Relaxed crystal structures

CuAuSn (I4/mmm), relaxed in PBEsol:
{"group": "I4/mmm", "cell": {"a": 4.072, "c": 12.823}, "sites": [["Cu", "4c", 0, 0.5, 0], ["Au", "4e", 0, 0, 0.1304], ["Sn", "4e", 0, 0, 0.3437]]}
